Relaxed structures: amorphous SiO2/HfO2 with an oxide layer of 50% Nb and 50% Sr

Each slab has the added oxide between SiO2 below and HfO2 above. Learned potentials melted, quenched and relaxed it. DFT then relaxed only its middle, for up to 12 steps.

A slab (Hf24Nb4O110Si24Sr4), relaxed in r2SCAN:
166
Lattice="10.5 0 0 0 10.5 0 0 0 29" pbc="T T F"
O 6.88 1.986 5.096
O 9.453 3.037 5.086
O 0.9 5.006 5.189
O 8.8 5.603 5.31
O 7.811 8.13 5.331
O 8.746 0.333 5.469
O 3.539 5.602 5.487
O 6.226 5.941 5.589
O 4.389 0.881 5.748
Si 8.409 1.913 5.672
Si 9.922 4.499 5.706
O 1.839 7.519 5.7
O 4.967 3.49 5.795
Si 7.684 6.596 5.932
Si 5.539 1.998 6.019
Si 2.026 5.938 5.953
O 10.185 8.838 6.018
O 2.057 10.131 6
Si 4.941 5.082 6.106
Si 8.664 9.329 6.079
Si 1.22 8.806 6.443
Si 3.386 0.126 6.79
O 8.416 2.32 7.243
O 10.035 4.465 7.335
O 7.998 6.759 7.547
O 3.985 9.291 7.476
O 5.978 1.661 7.565
O 1.813 5.718 7.554
O 8.048 9.364 7.599
O 4.933 5.23 7.709
O 3.024 1.074 8.033
O 1.68 3.224 8.132
O 1.264 8.725 8.064
Si 0.859 4.606 8.249
O 5.887 7.891 8.258
Si 7.259 2.281 8.358
Si 7.469 8.053 8.399
Si 4.512 8.521 8.777
Si 2.834 2.367 8.944
O 6.742 3.714 8.986
Si 5.273 4.428 9.042
O 4.14 3.294 9.193
O 3.567 7.325 9.348
O 10.233 0.137 9.484
Si 0.757 9.342 9.503
O 7.853 1.402 9.591
O 0.545 5 9.755
O 7.759 8.223 9.938
O 4.834 9.588 9.923
O 2.125 9.85 10.185
O 5.178 5.434 10.325
Si 9.083 0.779 10.504
O 2.709 1.827 10.488
O 0.202 8.209 10.518
Si 3.972 6.521 10.697
Si 1.181 5.046 11.247
O 2.781 5.525 11.213
Si 2.432 0.42 11.332
O 9.54 1.969 11.532
Si 7.686 8.76 11.501
Si 4.83 9.273 11.511
O 8.657 10.066 11.466
O 4.562 7.645 11.716
O 1.195 3.638 11.945
O 0.234 6.11 12.014
Si 0.613 7.739 12.042
O 6.31 9.526 12.023
O 3.806 10.411 12.098
O 7.88 7.465 12.344
O 1.349 0.813 12.41
Sr 8.048 5.218 12.476
O 2.102 7.947 12.487
Sr 3.712 3.165 12.607
Nb 0.119 2.241 13.183
O 10.154 8.333 13.211
O 5.726 4.612 13.365
O 9.653 3.732 14.038
O 1.76 2.791 14.153
O 10.121 1.018 14.5
Si 9.688 7.516 14.522
O 8.575 6.324 14.631
Sr 2.809 7.332 14.667
O 4.215 2.178 14.908
O 0.438 6.541 15.011
Nb 5.53 5.168 15.113
O 5.401 6.97 15.155
O 3.728 4.717 15.507
O 9.29 8.686 15.572
Nb 2.767 2.785 15.733
Hf 9.858 4.975 15.675
O 7.03 4.506 16.104
O 1.493 8.82 16.129
Hf 10.472 10.274 16.072
O 1.18 4.329 16.32
O 1.721 1.196 16.384
Sr 7.22 8.218 16.851
O 8.777 0.111 17.335
O 8.898 5.685 17.45
O 3.2 2.921 17.752
O 8.523 2.968 17.838
O 6.011 10.233 17.842
O 6.169 6.21 17.947
O 6.02 2.985 17.981
O 0.772 6.463 18.009
Hf 1.793 8.275 18.027
Nb 7.251 4.603 18.123
O 3.363 7.018 18.139
O 0.584 10.073 18.07
Hf 7.291 1.278 18.178
Hf 1.802 4.68 18.265
O 0.777 2.905 18.358
Hf 1.962 1.175 18.456
O 3.098 9.785 18.451
O 8.672 8.188 19.084
Hf 4.573 3.021 19.435
Hf 4.769 6.408 19.399
Hf 9.738 6.472 19.353
Hf 4.791 10.11 19.434
Hf 9.712 2.948 19.533
O 3.433 4.749 19.507
Hf 9.661 9.912 19.477
O 8.56 1.155 19.739
O 8.508 4.748 19.68
O 3.484 1.342 19.76
O 5.975 1.289 19.922
O 5.945 4.657 19.902
O 0.565 4.778 19.93
O 5.519 8.246 19.914
O 0.644 8.252 19.896
O 0.589 1.131 20.007
O 4.688 2.979 21.592
O 9.937 2.974 21.584
O 4.688 6.479 21.591
O 9.936 6.478 21.584
O 4.689 9.982 21.592
O 9.938 9.979 21.588
O 1.968 2.981 21.779
O 7.217 2.982 21.785
O 1.967 6.479 21.784
O 7.217 6.482 21.791
O 1.969 9.978 21.783
O 7.218 9.984 21.786
Hf 0.853 1.228 22.065
Hf 6.103 1.232 22.075
Hf 0.855 4.728 22.066
Hf 6.105 4.731 22.076
Hf 0.855 8.229 22.067
Hf 6.106 8.233 22.074
Hf 3.439 2.979 23.175
Hf 8.693 2.979 23.173
Hf 3.442 6.478 23.176
Hf 8.695 6.479 23.175
Hf 3.441 9.979 23.175
Hf 8.692 9.981 23.174
O 9.991 1.23 23.544
O 9.991 4.727 23.541
O 4.739 8.229 23.547
O 9.991 8.224 23.543
O 2.296 1.231 23.591
O 4.739 1.229 23.552
O 7.547 1.232 23.599
O 2.296 4.729 23.596
O 4.739 4.73 23.55
O 7.55 4.73 23.602
O 2.297 8.23 23.597
O 7.549 8.235 23.601

A slab (Hf24Nb4O110Si24Sr4), relaxed in r2SCAN:
166
Lattice="10.5 0 0 0 10.5 0 0 0 30" pbc="T T F"
O 8.882 0.385 5.28
O 0.942 1.291 5.373
O 3.593 0.827 5.507
O 0.524 9.231 5.502
O 6.196 0.616 5.592
O 0.556 6.672 5.734
Si 10.387 0.167 5.86
O 2.601 3.229 6.015
Si 7.65 1.052 6.126
Si 2.325 1.642 6.116
O 7.774 2.646 6.073
O 9.667 4.363 6.231
O 2.803 8.039 6.239
O 5.389 7.23 6.422
Si 1.197 8.036 6.355
Si 4.857 0.524 6.49
O 7.023 5.058 6.496
O 4.294 5.002 6.827
Si 0.125 5.529 6.801
Si 8.195 3.984 6.852
Si 5.708 5.776 7.083
Si 4.173 8.086 7.099
Si 2.924 4.26 7.23
O 4.696 9.592 7.192
O 10.269 0.291 7.47
O 1.544 5.079 7.461
O 7.701 0.554 7.678
O 2.305 1.253 7.719
O 4.858 1.587 7.748
O 9.619 6.216 7.894
O 0.794 8.129 7.952
O 8.339 3.732 8.449
O 8.791 8.791 8.374
Si 8.999 10.402 8.38
Si 3.509 1.893 8.626
O 3.242 3.494 8.635
O 3.883 7.493 8.593
Si 9.894 7.629 8.631
O 5.988 5.991 8.671
Si 4.959 6.877 9.637
O 9.252 0.393 9.875
Si 8.7 3.63 10.021
O 3.503 1.469 10.185
O 10.099 7.275 10.204
O 10.274 3.372 10.346
O 5.336 8.258 10.441
O 8.393 5.108 10.609
O 7.689 7.665 10.586
O 4.357 5.821 10.7
O 7.876 2.396 10.756
Si 8.832 6.608 11.004
Si 8.288 0.843 11.097
O 7.054 10.258 11.174
Si 6.648 8.672 11.295
Si 3.317 2.22 11.62
Si 0.59 3.937 11.652
O 1.019 5.433 11.666
O 4.456 3.375 11.804
O 1.863 2.909 11.879
Si 4.711 4.977 12.04
O 9.21 0.711 12.415
O 6.241 5.372 12.488
O 8.94 6.717 12.602
O 3.372 1.072 12.773
Sr 1.115 7.375 12.946
O 6.492 8.219 12.852
O 10.147 3.663 13.009
O 3.719 5.449 13.238
Si 9.962 0.116 13.712
Nb 7.273 6.508 13.708
O 1 0.705 13.754
Si 2.583 0.213 13.941
O 9.998 9.03 13.922
O 2.829 9.139 13.975
O 7.957 2.718 14.241
Si 9.139 3.789 14.276
O 5.968 0.88 14.407
O 8.397 5.193 14.598
Sr 1.868 3.046 14.687
O 5.762 6.218 14.929
Sr 5.24 9.157 14.969
O 9.113 0.512 15.057
O 2.064 6.516 15.066
Nb 3.871 5.79 15.169
O 7.747 7.731 15.157
O 3.082 0.88 15.342
Nb 7.192 1.478 15.508
O 10.15 3.484 15.516
O 3.66 4.181 15.834
Hf 8.951 9.062 15.931
O 7.146 10.131 16.391
O 0.032 8.048 16.489
O 4.025 7.155 16.649
O 6.323 2.625 16.719
Hf 1.922 7.772 16.692
O 1.172 1.665 16.993
Sr 7.411 6.111 17.208
O 4.66 10.173 17.346
Hf 3.037 0.824 17.408
Nb 10.207 2.857 17.38
O 8.85 1.472 17.526
O 2.054 9.522 17.849
O 8.826 4.234 17.861
O 8.263 8.462 17.877
O 1.119 4 18.04
O 2.121 6.535 18.161
Hf 6.386 9.627 18.247
O 3.774 2.498 18.334
O 5.517 4.957 18.353
Hf 5.721 2.946 18.602
O 5.703 7.803 18.621
Hf 4.272 6.494 18.719
O 6.515 1.056 18.96
O 10.031 6.371 19.119
Hf 8.593 1.114 19.527
O 10.188 2.496 19.502
O 10.088 10.113 19.517
Hf 1.868 3.117 19.643
O 2.384 1.033 19.744
Hf 9.163 4.627 19.812
Hf 9.089 8.108 19.755
Hf 1.567 9.665 19.837
O 3.133 4.834 19.883
O 3.118 7.982 19.942
O 7.498 3.091 19.985
Hf 1.395 6.315 20.039
O 7.763 6.322 20.118
O 7.553 9.673 20.057
O 0.603 4.556 20.627
O 0.54 8.073 20.589
O 5.026 2.847 20.995
O 5.019 6.373 21.056
O 4.992 9.9 21.157
O 8.41 1.144 21.649
O 2.627 2.865 21.74
O 8.427 4.545 21.749
O 8.442 8.139 21.728
Hf 4.022 1.111 21.764
Hf 4.045 4.633 21.774
O 2.597 6.357 21.845
Hf 4.052 8.134 21.774
O 2.558 9.886 21.759
Hf 6.948 2.87 22.04
Hf 6.947 6.373 22.04
Hf 6.948 9.871 22.043
O 6.058 1.121 22.665
O 0.033 2.861 22.696
O 6.059 4.621 22.658
O 0.032 6.366 22.699
O 6.057 8.121 22.667
O 0.032 9.865 22.708
Hf 9.469 1.119 23.413
Hf 9.471 4.619 23.4
Hf 9.47 8.119 23.408
O 3.11 1.117 23.586
Hf 1.783 2.866 23.633
O 3.112 4.621 23.584
Hf 1.784 6.367 23.635
O 3.114 8.119 23.596
Hf 1.784 9.865 23.638
O 8.255 2.869 23.759
O 8.253 6.363 23.755
O 8.253 9.865 23.765
O 0.744 1.119 24.482
O 0.744 4.614 24.472
O 0.743 8.113 24.48

A slab (Hf24Nb4O110Si24Sr4), relaxed in r2SCAN:
166
Lattice="10.5 0 0 0 10.5 0 0 0 30" pbc="T T F"
O 8.595 2.858 5.498
O 0.786 3.398 5.675
O 10.207 0.818 5.763
O 5.875 2.416 5.82
O 2.65 5.409 5.837
O 3.262 2.797 5.973
O 3.583 8.041 6.047
O 1.741 9.798 6.039
Si 10.053 2.413 6.101
O 4.184 0.282 6.259
Si 7.246 3.088 6.4
Si 2.167 3.931 6.378
Si 4.482 1.883 6.504
O 9.866 8.601 6.457
O 5.073 6.066 6.611
O 7.477 7.368 6.648
Si 3.209 9.513 6.634
Si 0.245 10.005 6.573
O 7.181 4.684 6.682
Si 3.532 6.531 6.651
Si 6.567 6.095 7.185
Si 8.673 8.107 7.481
O 10.048 2.59 7.711
O 7.49 2.323 7.809
O 2.063 4.099 8.012
O 4.572 2.184 8.093
O 2.935 6.519 8.171
O 3.147 9.309 8.237
O 0.291 10.341 8.163
O 8.343 9.506 8.276
Si 8.811 2.454 8.731
O 6.499 6.269 8.806
O 8.938 7.068 8.75
Si 2.335 5.307 9.083
Si 9.527 10.202 9.173
O 8.867 1.11 9.623
Si 4.135 1.807 9.573
O 8.829 3.725 9.69
Si 7.61 6.866 9.849
Si 3.494 9.475 9.779
O 4.535 0.258 9.913
O 2.55 1.909 9.934
O 1.051 5.727 9.971
O 3.41 4.754 10.238
O 5.047 2.727 10.534
O 7.319 8.258 10.522
O 2.075 9.56 10.483
O 4.353 8.392 10.611
O 10 9.669 10.619
O 7.507 5.61 10.899
Sr 7.045 0.023 11.027
Si 8.359 4.247 11.196
Si 1.887 2.25 11.411
O 0.954 3.541 11.357
Si 4.171 3.836 11.37
Si 0.657 5.151 11.466
Si 0.877 9.848 11.503
O 1.099 0.926 11.947
O 9.623 5.074 11.883
O 7.812 2.975 11.975
Si 4.562 8.53 12.207
O 3.16 2.842 12.256
O 5.071 4.567 12.43
O 1.395 6.134 12.555
O 0.738 8.775 12.675
O 5.941 9.266 12.708
O 4.512 7.111 12.897
O 3.424 9.486 12.921
Si 0.997 7.4 13.558
O 7.359 5.003 13.827
Nb 5.667 5.821 13.772
Sr 7.501 2.632 14.338
Si 6.448 8.985 14.304
O 10.201 7.062 14.403
O 6.939 7.444 14.381
O 7.526 10.193 14.436
O 2.283 7.793 14.527
Si 3.274 9.091 14.516
Hf 8.658 5.924 15.047
O 4.909 9.024 15.003
O 9.546 4.179 15.088
O 4.819 5.27 15.197
O 2.883 10.113 15.669
O 5.29 1.724 15.843
O 9.075 1.61 15.921
Sr 3.31 3.522 16.026
Nb 8.484 10.371 16.312
O 9.805 9.235 16.35
Hf 4.749 0.132 16.655
O 7.679 5.605 16.676
O 6.678 9.492 16.7
O 1.369 2.212 16.757
Hf 10.224 3.307 16.75
O 1.183 4.955 16.788
Sr 1.574 8.982 17.672
O 3.264 0.658 18.067
O 8.621 3.243 18.124
O 2.935 6.841 18.112
O 8.252 0.307 18.262
O 3.08 3.606 18.361
O 0.32 6.997 18.41
O 5.698 0.348 18.541
O 0.546 0.485 18.536
O 5.934 3.779 18.495
Hf 6.93 5.7 18.537
O 5.614 7.316 18.473
O 8.141 7.427 18.505
Nb 1.607 5.59 18.556
O 0.561 3.632 18.713
Nb 1.759 1.962 18.775
Hf 6.898 8.978 18.84
Hf 7.009 2.053 18.886
O 3.168 9.004 19.756
Hf 4.346 3.808 19.949
O 8.343 5.374 19.937
Hf 4.131 7.208 19.892
Hf 4.193 0.192 19.994
Hf 9.656 0.201 20.016
Hf 9.535 3.72 20.037
Hf 9.566 7.3 19.973
O 3.015 5.446 20.135
O 3.042 1.93 20.25
O 8.326 9.143 20.246
O 8.335 1.978 20.335
O 5.62 2.059 20.422
O 0.356 5.498 20.407
O 5.566 5.53 20.369
O 0.303 8.981 20.413
O 5.609 9.042 20.441
O 0.418 1.981 20.47
O 4.457 0.253 22.097
O 9.707 0.259 22.091
O 4.453 3.756 22.095
O 9.702 3.758 22.092
O 4.455 7.257 22.098
O 9.705 7.25 22.094
O 1.732 0.252 22.293
O 6.984 0.253 22.284
O 1.73 3.753 22.297
O 6.98 3.753 22.285
O 1.732 7.247 22.296
O 6.982 7.254 22.285
Hf 0.618 2.002 22.578
Hf 5.866 2.002 22.576
Hf 0.616 5.5 22.584
Hf 5.866 5.503 22.574
Hf 0.619 9 22.578
Hf 5.866 9.003 22.579
Hf 3.203 0.25 23.682
Hf 8.454 0.253 23.674
Hf 3.204 3.751 23.683
Hf 8.45 3.752 23.676
Hf 3.204 7.249 23.684
Hf 8.451 7.252 23.677
O 4.497 2.002 24.048
O 9.745 2.005 24.047
O 9.745 9.006 24.045
O 2.055 2.001 24.109
O 7.303 2.003 24.102
O 2.057 5.5 24.115
O 4.5 5.503 24.051
O 7.304 5.503 24.1
O 9.745 5.502 24.056
O 2.055 8.999 24.107
O 4.497 9.005 24.054
O 7.305 9.003 24.102

A slab (Hf24Nb4O110Si24Sr4), relaxed in r2SCAN:
166
Lattice="10.5 0 0 0 10.5 0 0 0 29" pbc="T T F"
O 2.804 2.815 5.042
O 8.186 3.61 5.024
O 5.684 2.677 5.19
O 4.209 0.537 5.253
O 9.304 6.249 5.28
O 7.726 0.898 5.407
O 0.268 4.088 5.363
O 0.856 7.983 5.465
Si 4.201 2.12 5.615
Si 7.235 2.443 5.698
Si 9.264 4.665 5.697
O 8.827 8.846 5.706
O 6.186 9.282 5.686
O 3.549 8.567 5.773
Si 1.425 3.113 5.934
Si 9.853 7.605 6.016
Si 4.667 9.713 6.074
Si 7.643 9.903 6.099
O 0.707 1.694 6.328
Si 2.077 8.446 6.449
O 1.689 9.894 7.053
O 4.124 2.274 7.221
O 7.365 2.613 7.32
O 1.978 3.761 7.319
O 8.797 4.752 7.251
Si 0.971 0.713 7.611
O 10.065 7.369 7.643
O 2.145 7.383 7.681
O 4.688 10.034 7.662
O 7.71 10.076 7.71
Si 2.926 2.761 8.188
Si 7.881 3.848 8.238
O 10.11 0.345 8.373
O 1.993 1.491 8.618
Si 0.854 7.152 8.646
Si 8.7 10.299 8.945
O 6.792 4.604 9.113
O 8.863 3.192 9.349
Si 4.804 10.115 9.262
O 3.458 3.23 9.646
O 0.661 8.486 9.602
O 1.159 5.997 9.741
O 8.562 8.85 9.655
O 4.996 1.146 9.804
O 5.999 9.251 9.875
O 3.42 9.561 9.904
O 7.046 6.883 9.977
O 8.21 0.835 10.082
Si 7.134 5.398 10.499
Si 7.215 8.394 10.478
Si 8.445 2.309 10.649
Si 4.032 2.11 10.701
Si 0.198 8.791 11.122
O 8.548 5.112 11.334
O 7.095 2.736 11.407
Si 1.19 6.18 11.395
Si 2.901 9.989 11.373
O 2.997 1.11 11.471
O 5.971 5.078 11.563
O 9.638 2.653 11.725
O 1.383 9.702 11.688
O 9.504 9.677 11.726
O 0.066 7.304 11.788
O 0.677 4.746 11.927
O 4.635 2.867 11.971
O 2.569 6.677 12.089
O 7.265 8.365 12.082
Si 9.655 4.247 12.211
Si 6.033 3.583 12.339
O 3.696 9.107 12.474
Si 3.133 7.703 13.293
Nb 8.608 9.321 13.397
Sr 6.573 6.312 13.729
O 6.328 3.894 13.831
O 9.492 4.247 13.794
O 7.318 0.049 13.93
Sr 0.738 1.85 14.011
O 4.479 7.309 14.034
O 1.949 8.133 14.316
O 10.062 10.073 14.297
O 8.448 7.774 14.467
Sr 4.778 10.047 14.542
O 2.473 0.261 14.553
O 8.85 2.133 15.318
Nb 1.332 9.648 15.539
Nb 9.334 3.878 15.777
O 7.961 5.2 15.946
Hf 7.603 0.587 15.965
O 10.496 5.75 16.013
O 0.723 3.434 16.07
O 6.414 9.368 16.139
O 0.701 0.877 16.326
O 6.153 1.747 16.338
O 3.139 5.127 16.251
Hf 8.973 7.063 16.355
O 10.254 8.624 16.455
Nb 1.585 5.143 17.032
O 2.163 9.266 17.148
Sr 5.673 5.244 17.238
O 7.36 7.24 17.577
O 9.292 3.267 17.765
O 7.553 0.208 17.956
Hf 0.482 1.878 18.02
O 4.677 7.306 18.022
Hf 6.061 8.766 18.061
O 4.655 3.256 18.153
O 4.736 10.443 18.177
O 1.857 6.644 18.273
O 9.758 6.938 18.261
Hf 5.804 1.635 18.368
Hf 0.565 8.509 18.424
O 1.652 3.829 18.481
O 10.269 10.463 18.462
O 2.168 1.456 19.085
O 7.253 5.13 19.288
Hf 3.309 3.325 19.587
Hf 8.333 6.849 19.628
Hf 3.419 7.12 19.552
O 7.247 1.994 19.683
Hf 8.53 3.616 19.671
O 7.341 8.765 19.66
Hf 3.319 10.377 19.658
Hf 8.663 10.486 19.662
O 2.088 8.784 19.765
O 9.852 1.859 20.027
O 4.029 5.216 20.002
O 4.497 1.659 20.146
O 4.61 8.746 20.142
O 9.806 8.693 20.141
O 9.674 5.229 20.206
O 3.333 3.477 21.762
O 8.584 3.485 21.765
O 3.339 6.983 21.761
O 8.587 6.981 21.766
O 3.337 10.488 21.765
O 8.588 10.482 21.765
O 0.612 3.482 21.961
O 5.862 3.48 21.959
O 0.614 6.981 21.955
O 5.864 6.983 21.962
O 0.614 10.481 21.963
O 5.866 10.482 21.956
Hf 4.747 1.73 22.249
Hf 10 1.731 22.249
Hf 4.751 5.231 22.244
Hf 9.998 5.232 22.249
Hf 4.752 8.733 22.247
Hf 10 8.73 22.249
Hf 2.085 3.48 23.348
Hf 7.333 3.48 23.349
Hf 2.086 6.98 23.344
Hf 7.335 10.481 23.349
Hf 7.337 6.981 23.352
Hf 2.086 10.481 23.35
O 3.379 1.733 23.724
O 8.627 1.734 23.72
O 3.38 5.23 23.715
O 8.63 5.233 23.724
O 3.38 8.733 23.716
O 8.63 8.731 23.722
O 0.937 1.732 23.776
O 6.186 1.731 23.775
O 0.939 5.234 23.774
O 6.188 5.231 23.773
O 0.939 8.729 23.775
O 6.189 8.735 23.777

A slab (Hf24Nb4O110Si24Sr4), relaxed in r2SCAN:
166
Lattice="10.5 0 0 0 10.5 0 0 0 29" pbc="T T F"
O 7.322 1.73 5.031
O 6.641 9.567 5.111
O 9.236 10.458 5.14
O 7.77 4.581 5.349
O 7.495 7.1 5.297
O 0.609 8.67 5.256
O 1.306 0.767 5.5
Si 7.697 0.242 5.583
O 10.034 6.24 5.562
O 4.83 7.526 5.699
O 2.22 6.694 5.757
Si 6.352 8.117 5.843
Si 0.179 10.134 5.794
Si 7.357 3.101 5.938
Si 8.454 5.959 5.939
O 3.028 2.708 5.97
O 4.219 4.967 6.059
Si 0.727 7.261 6.057
Si 3.73 6.478 6.323
O 5.844 3.1 6.555
Si 1.938 1.7 6.672
Si 4.263 3.494 6.726
O 8.655 2.882 6.866
O 7.672 0.173 7.218
O 6.643 8.289 7.426
O 0.143 10.117 7.425
O 0.671 2.4 7.473
O 8.443 6.073 7.572
O 0.541 7.594 7.657
O 2.887 0.908 7.758
O 3.634 6.554 7.921
Si 9.725 2.888 8.054
Si 7.491 9.409 8.226
O 3.903 3.24 8.318
Si 0.024 8.908 8.505
O 10.012 4.357 8.688
O 8.903 8.852 8.789
Si 3.478 1.798 9.001
Si 9.128 5.653 9.009
O 9.23 1.847 9.172
Si 3.659 7.148 9.428
O 4.085 8.73 9.407
O 6.619 9.715 9.57
O 4.6 0.848 9.692
O 10.089 6.654 9.847
O 0.837 8.996 9.866
O 7.943 5.235 10.039
O 2.396 2.163 10.126
Si 5.07 9.841 10.075
O 4.833 6.327 10.189
O 2.263 6.92 10.239
Si 0.775 7.478 10.637
Si 9.296 1.878 10.798
O 0.115 2.746 11.201
O 8.026 2.799 11.248
O 9.347 0.421 11.407
Si 1.702 2.796 11.448
Si 7.697 4.358 11.385
O 6.082 4.452 11.66
Si 5.3 5.885 11.656
O 5.125 9.563 11.668
O 2.141 4.316 11.76
O 0.276 7.871 12.075
Sr 8.323 8.898 12.239
O 6.357 6.974 12.266
Sr 0.908 10.233 12.433
O 8.514 5.002 12.648
O 2.11 1.836 12.687
O 4.063 5.831 12.668
Si 2.817 4.907 13.133
Si 4.575 9.532 13.218
O 3.069 8.79 13.27
O 7.41 0.946 13.548
O 4.41 0.443 13.856
Si 6.416 7.166 13.934
O 3.362 3.62 13.971
O 1.805 5.793 13.992
O 5.544 8.511 14.098
O 0.02 1.929 14.191
O 9.522 9.792 14.248
Sr 5.543 2.423 14.257
O 7.965 7.378 14.319
Nb 8.123 5.081 14.525
Nb 8.905 0.999 14.564
O 6.205 5.678 14.599
Nb 2.047 2.224 14.719
O 7.753 3.376 14.835
O 1.687 0.137 15.012
Nb 2.314 8.928 15.054
O 1.309 3.604 15.608
O 0.942 7.805 15.553
O 9.487 5.338 15.782
Hf 1.116 5.675 15.861
O 3.453 1.878 16.043
O 3.642 8.788 16.272
O 8.476 0.959 16.418
Sr 9.149 8.506 16.581
O 2.794 5.672 16.82
O 7.769 6.613 17.638
O 0.165 6.471 17.73
O 5.282 3.474 17.814
Hf 4.131 1.682 17.924
O 7.979 3.429 17.895
O 10.494 3.454 17.949
O 5.399 10.459 17.867
O 10.403 10.487 17.903
Hf 9.31 1.759 18.076
Hf 9.026 5.144 18.152
O 4.922 6.945 18.154
Hf 4.064 8.859 18.237
Hf 3.937 5.027 18.291
O 2.896 0.24 18.64
O 2.877 3.1 18.628
O 2.277 8.373 18.957
O 7.604 8.759 19.143
Hf 6.631 6.951 19.314
O 7.863 1.455 19.442
Hf 6.588 3.417 19.426
Hf 1.09 10.216 19.412
Hf 1.203 3.574 19.527
Hf 1.043 6.904 19.481
Hf 6.587 10.383 19.532
O 2.392 5.372 19.573
O 7.708 5.195 19.722
O 0.242 1.672 19.88
O 5.253 1.723 19.88
O 5.221 5.049 19.937
O 10.336 5.16 19.948
O 10.467 8.597 20.003
O 5.158 8.773 19.976
O 1.133 3.405 21.606
O 6.382 3.41 21.599
O 1.135 6.91 21.605
O 6.383 6.906 21.597
O 1.135 10.407 21.609
O 6.384 10.407 21.599
O 3.853 3.408 21.791
O 9.107 3.409 21.799
O 3.857 6.908 21.799
O 9.106 6.911 21.793
O 3.856 10.41 21.791
O 9.109 10.408 21.799
Hf 4.972 1.66 22.078
Hf 10.224 1.659 22.09
Hf 4.97 5.157 22.08
Hf 10.22 5.161 22.084
Hf 4.973 8.66 22.078
Hf 10.225 8.658 22.089
Hf 2.386 3.406 23.188
Hf 7.634 3.408 23.185
Hf 2.386 6.908 23.189
Hf 7.633 6.907 23.184
Hf 2.391 10.407 23.19
Hf 7.636 10.406 23.185
O 1.092 1.659 23.566
O 3.536 1.658 23.608
O 6.34 1.66 23.552
O 8.781 1.658 23.611
O 1.089 5.162 23.557
O 3.531 5.154 23.609
O 6.336 5.159 23.556
O 8.779 5.16 23.608
O 1.094 8.657 23.564
O 3.537 8.661 23.608
O 6.341 8.659 23.553
O 8.783 8.656 23.612
